Relaxed structures: amorphous Co75B20Ni5

A learned potential made each cell by melting and quenching, and DFT then relaxed it at 0 K.

A cell of the glass, with its volume free (B20Co74Ni5), relaxed in r2SCAN:
99
Lattice="9.8827 0 0 0 9.8827 0 0 0 9.8827" pbc="T T T"
Co 2.893 4.422 0.117
Co 1.114 6.182 0.169
Co 5.068 2.786 0.387
B 9.391 2.014 0.481
B 5.242 8.487 0.47
Ni 0.683 3.599 0.587
Co 6.353 0.293 0.834
Co 2.912 2.26 0.941
Co 3.659 6.965 0.89
Co 6.818 4.445 0.974
B 8.801 4.999 0.961
B 8.243 9.127 1.006
Co 6.004 6.761 1.389
Co 8.81 7.147 1.387
Co 0.331 9.329 1.629
B 4.622 1.009 1.736
B 6.724 2.382 1.726
Co 4.397 4.726 1.887
B 2.48 5.685 1.974
Co 8.336 1.053 2.051
Co 2.704 0.273 2.236
Co 0.788 1.836 2.161
Co 0.379 5.373 2.23
Co 8.648 3.415 2.321
Co 1.941 7.69 2.345
Co 4.817 8.88 2.387
Co 2.207 3.783 2.58
Co 7.325 8.629 2.667
Co 7.776 5.785 2.899
Co 4.133 2.465 3.004
B 5.72 5.515 3.086
Co 6.197 1.018 3.192
Co 6.332 3.642 3.276
B 6.176 7.168 3.444
Co 4.05 6.8 3.458
Co 9.736 7.565 3.559
B 9.545 1.561 3.731
B 3.106 8.746 3.688
Co 0.949 9.712 3.872
B 9.527 5.549 3.992
Co 1.843 5.674 4.002
Co 2.084 1.835 4.163
Co 0.332 3.575 4.196
Co 4.148 0.484 4.368
Co 4.152 4.484 4.411
Co 8.308 9.823 4.386
B 5.499 2.344 4.54
Co 7.862 2.318 4.645
B 2.33 3.785 4.724
Co 5.6 8.532 4.807
Co 8.029 4.598 4.872
Ni 7.8 7.379 4.929
Co 1.972 7.696 5.001
Co 5.935 5.88 5.095
B 3.658 8.66 5.438
Co 0.061 1.448 5.734
Co 6.261 0.948 5.804
Co 3.936 2.34 5.838
Co 9.82 6.261 5.779
Co 0.013 8.673 5.802
Co 6.019 3.667 6.009
B 7.249 9.011 5.991
Co 2.23 0.428 6.084
Co 4.006 6.638 6.124
Co 2.074 5.3 6.25
Co 1.77 2.873 6.453
Co 9.492 3.803 6.493
Co 7.598 5.513 6.934
Co 6.157 7.615 6.937
Co 4.407 0.041 6.994
Co 8.396 0.356 7.01
Co 7.728 2.5 7.181
Co 2.645 8.239 7.209
B 5.485 5.659 7.269
Co 3.941 4.237 7.438
Co 8.447 7.795 7.432
B 9.5 5.448 7.68
Co 0.827 7.014 7.839
Co 0.685 9.621 7.834
Co 5.345 2.098 7.97
Co 0.241 2.105 8.212
Co 1.332 4.376 8.242
B 2.693 0.029 8.291
Co 6.429 0.013 8.254
Co 2.968 2.085 8.342
Co 2.971 6.235 8.42
Co 6.4 4.1 8.46
B 6.502 6.376 8.565
Co 4.619 7.859 8.608
Co 8.799 3.908 8.898
Co 8.367 6.097 9.217
Ni 8.711 0.409 9.402
Co 4.936 5.407 9.513
Co 9.645 8.186 9.49
Co 7.08 8.098 9.567
Ni 2.167 8.432 9.639
Co 4.115 0.278 9.734
Ni 7.369 2.252 9.71
Co 1.384 0.832 9.858

A cell of the glass, with its volume free (B20Co76Ni5), relaxed in r2SCAN:
101
Lattice="9.9664 0 0 0 9.9664 0 0 0 9.9664" pbc="T T T"
Co 1.686 9.081 0.046
Co 4.112 8.65 0.234
B 4.838 2.024 0.348
Co 2.072 3.468 0.309
Co 7.523 8.614 0.421
Co 4.172 6.142 0.642
Co 3.131 0.918 0.834
Co 5.734 0.257 1.024
Co 8.484 6.385 0.957
Co 6.538 2.763 1.078
Ni 1.211 6.593 1.14
Co 4.19 3.804 1.292
Co 0.215 4.365 1.303
Co 9.707 8.449 1.546
Co 0.325 1.848 1.659
Co 6.318 5.34 1.652
Co 7.917 0.799 1.838
Co 5.722 7.74 1.812
B 4.314 9.474 2.193
Co 1.58 9.761 2.321
Co 8.201 3.921 2.376
Co 3.102 7.79 2.35
Co 4.681 1.73 2.593
Co 2.456 2.451 2.603
B 5.642 3.745 2.668
Co 2.261 4.981 2.738
B 9.59 0.182 2.81
B 1.15 7.475 2.876
Co 7.875 8.111 2.899
Co 9.704 6.01 3.004
B 7.657 6.094 3.015
Co 4.513 5.98 3.125
Co 0.5 3.457 3.489
Co 6.103 9.765 3.462
Co 6.715 2.379 3.649
B 4.704 8.262 3.559
Co 8.906 1.796 3.948
B 8.161 9.901 3.929
B 2.012 8.487 4.008
Co 3.482 9.835 4.013
Co 4.198 3.794 4.072
Co 6.49 4.873 4.103
Co 9.924 8.554 4.104
Co 1.081 0.89 4.246
Co 6.155 7.217 4.411
B 3.229 5.596 4.614
B 0.181 5.052 4.651
Co 1.397 6.65 4.8
Co 2.775 2.107 4.93
Co 8.457 3.989 4.887
Co 4.957 1.543 4.982
Ni 8.427 6.385 5.037
Co 3.636 7.512 5.131
Co 1.991 4.206 5.22
Ni 7.153 0.887 5.539
Co 7.789 8.604 5.473
Co 5.247 9.159 5.681
Co 9.524 0.22 5.867
B 8.287 2.339 5.937
Co 4.915 5.508 5.879
Co 1.878 9.102 5.901
Co 0.293 2.701 5.96
Co 6.316 3.236 6.004
B 3.59 0.424 6.085
B 7.181 5.233 6.113
Co 4.04 3.316 6.622
Co 0.051 5.026 6.585
Co 9.906 7.712 6.558
Co 2.697 5.78 6.765
Co 6.447 7.286 6.903
Co 1.899 1.371 6.958
B 6.742 9.568 6.997
Co 5.308 1.087 7.282
Co 8.205 3.712 7.456
Co 8.826 1.344 7.734
Co 1.829 3.681 7.75
Co 6.091 5.076 7.821
B 0.733 6.272 7.856
Co 8.346 6.263 7.859
Co 0.619 9.592 7.939
Co 2.073 7.752 7.951
Ni 8.226 8.82 8.008
Ni 3.352 9.694 7.988
B 0.029 2.933 8.132
Co 4.34 6.959 8.178
Co 5.87 2.927 8.65
Co 5.795 8.932 8.611
Co 3.482 2.151 8.682
Co 3.944 4.48 8.709
Co 9.9 4.769 9.044
B 4.726 0.593 9.239
Co 7.09 0.942 9.229
Co 2.118 5.655 9.179
Co 9.879 7.553 9.229
Co 1.179 1.553 9.274
Co 6.351 6.74 9.549
Co 7.625 4.56 9.715
Co 9.313 0.126 9.889
Co 8.796 2.571 9.913
B 5.562 4.698 9.872
B 2.699 7.345 9.964

A cell of the glass, with its volume free (B20Co74Ni5), relaxed in r2SCAN:
99
Lattice="9.8854 0 0 0 9.8854 0 0 0 9.8854" pbc="T T T"
Co 5.989 2.23 0.009
Co 7.924 0.563 0.43
B 4.117 1.401 0.522
Co 4.771 4.54 0.473
Co 0.319 1.107 0.558
Co 2.647 7.695 0.637
Co 8.447 2.932 0.786
Ni 2.346 5.13 0.909
Co 2.367 0.145 1.062
Co 2.718 2.605 1.273
B 6.601 3.65 1.33
Co 8.651 6.933 1.268
Co 5.64 0.255 1.368
B 7.858 4.939 1.363
B 4.429 8.405 1.379
Co 6.329 7.032 1.594
B 6.969 1.8 1.834
Co 0.053 4.744 1.825
B 0.435 2.742 1.888
Co 0.231 8.951 1.87
B 3.733 4.265 2.149
Co 4.04 6.391 2.153
Co 5.089 2.724 2.333
Ni 7.639 8.911 2.297
Co 1.152 6.776 2.363
Co 8.855 1.176 2.592
Co 6.051 5.075 2.625
Co 3.808 0.79 2.714
Co 2.724 8.6 2.936
Co 1.397 1.343 3.07
Co 2.013 3.948 3.176
B 9.013 7.571 3.242
Co 5.13 8.511 3.225
Co 7.455 3.198 3.255
Co 8.363 5.579 3.283
Co 6.427 0.775 3.657
Co 9.71 3.209 3.864
B 5.074 6.531 3.956
Co 6.966 7.253 4.017
Co 4.305 4.543 4.089
Co 2.801 6.464 4.087
Co 0.898 8.319 4.341
B 4.452 0.106 4.426
B 8.259 1.584 4.413
Co 3.54 2.35 4.418
Co 0.657 5.556 4.362
Co 8.536 9.295 4.538
B 1.535 2.638 4.823
Co 5.859 2.672 4.888
Co 2.314 0.334 5.046
Co 6.55 4.946 5.008
B 8.713 4.858 5.09
Co 8.941 6.99 5.349
Co 3.725 8.34 5.425
Co 6.122 8.944 5.444
Co 0.096 1.31 5.574
Co 2.454 4.503 5.616
Co 8.081 3.089 5.711
Co 4.407 6.179 5.897
Co 7.414 0.886 6.132
Co 1.722 6.824 6.109
Co 4.859 0.999 6.166
Co 0.344 3.848 6.196
Co 6.7 6.835 6.398
Ni 4.475 3.675 6.547
Co 2.379 2.229 6.614
Co 0.335 8.847 6.596
Co 7.877 4.967 7.093
B 1.22 0.678 7.214
Co 7.889 8.692 7.208
B 3.247 5.372 7.334
Co 3.063 9.707 7.276
Ni 6.566 2.741 7.461
Co 5.268 8.277 7.557
Co 9.206 6.752 7.66
B 1.243 3.208 7.93
B 1.114 7.467 7.907
Co 9.229 0.746 8.037
Co 5.227 5.523 8.017
Co 3.113 7.362 7.997
Co 9.06 3.212 8.139
Co 1.364 5.32 8.106
Co 6.417 0.431 8.23
Co 4.311 1.665 8.304
B 5.128 3.552 8.54
Co 3.117 3.743 8.673
Co 2.051 1.554 8.936
B 7.771 1.956 8.907
Co 7.186 6.655 8.89
Co 1.4 9.148 8.927
B 3.296 5.728 9.173
Co 6.976 4.32 9.26
Co 8.982 8.589 9.343
Co 4.094 9.372 9.433
Co 9.048 5.189 9.485
Co 4.82 7.011 9.738
Co 0.691 6.871 9.822
Co 6.58 8.631 9.767
Ni 0.868 3.466 9.862

A cell of the glass, with its volume free (B20Co76Ni5), relaxed in r2SCAN:
101
Lattice="9.9604 0 0 0 9.9604 0 0 0 9.9604" pbc="T T T"
Co 8.472 4.427 0.013
Co 5.837 4.121 0.159
Co 2.261 5.239 0.202
Co 6.134 9.848 0.159
B 5.573 7.832 0.312
Co 1.693 9.165 0.3
Co 9.263 8.58 0.388
Co 9.63 2.46 0.595
B 0.342 4.999 0.736
B 4.093 4.882 0.815
B 0.969 6.74 0.807
B 7.162 5.23 1.328
Co 2.958 7.388 1.269
Co 3.594 2.977 1.441
Co 8.935 6.444 1.427
Co 3.4 0.559 1.515
Ni 8.24 0.626 1.643
Co 0.779 0.69 1.667
Co 5.309 6.217 1.68
Co 1.384 3.457 1.843
Co 7.094 7.822 1.771
Co 7.444 3.106 1.948
Co 4.906 8.788 2.045
Ni 5.794 1.269 2.122
Co 0.678 8.154 2.244
B 8.764 8.773 2.324
Co 9.247 4.419 2.495
Co 5.364 3.924 2.582
Co 3.095 5.292 2.589
Co 0.95 6.024 3.05
B 4.014 7.152 2.979
Co 2.531 9.112 3.075
B 4.194 1.734 3.2
Co 9.604 2.194 3.155
Co 2.13 1.645 3.325
B 7.553 1.58 3.347
Co 7.182 5.543 3.271
Co 7.127 9.564 3.631
Co 8.508 7.47 3.833
Co 9.684 9.894 3.777
Co 5.887 7.613 3.974
Co 3.548 3.52 4.067
Co 4.855 5.621 4.206
Ni 4.697 9.895 4.21
Co 7.98 3.402 4.3
Co 1.167 3.947 4.251
Co 5.856 2.195 4.36
Co 0.842 8.04 4.57
B 6.112 4.145 4.65
Co 9.162 5.302 4.814
Co 3.48 7.811 4.757
Co 0.728 1.701 5.211
Co 2.783 5.547 5.235
B 0.904 6.187 5.159
B 8.568 8.936 5.209
Co 8.046 1.056 5.383
Co 3.528 1.674 5.418
Co 2.18 9.796 5.383
Co 6.913 5.796 5.63
Ni 6.798 8.614 6.004
Co 9.568 3.417 6.221
Co 4.608 3.908 6.171
Co 5.706 1.002 6.272
Co 9.214 7.172 6.299
Co 7.082 3.284 6.411
Co 2.285 3.493 6.43
Co 4.868 6.839 6.428
Co 0.022 9.562 6.444
Co 1.895 7.553 6.585
Co 4.195 9.229 6.644
B 9.263 1.355 6.95
Co 0.782 5.349 6.984
B 7.029 6.911 7.313
Co 1.25 1.774 7.487
Co 8.334 5.157 7.484
Co 3.112 5.53 7.554
Co 3.586 1.488 7.713
Co 7.432 0.612 7.81
Co 5.778 5.114 7.814
B 3.644 7.675 7.87
Co 2.1 9.553 7.913
Co 5.687 2.575 8.05
B 0.376 8.329 8.111
Co 8.304 8.329 8.104
B 5.31 0.334 8.245
Co 8.8 2.691 8.298
Co 5.81 8.222 8.266
B 7.17 3.85 8.556
Ni 9.831 0.418 8.857
Co 3.62 3.681 8.869
Co 0.908 3.776 8.884
Co 1.964 7.25 8.946
Co 9.708 6.397 9.011
Co 4.386 6.408 9.343
Co 3.897 9.086 9.425
Co 7.046 6.36 9.491
B 8.065 0.039 9.654
Co 2.066 1.655 9.741
Co 4.649 1.664 9.847
B 7.311 8.309 9.789
Co 7.146 2.047 9.867
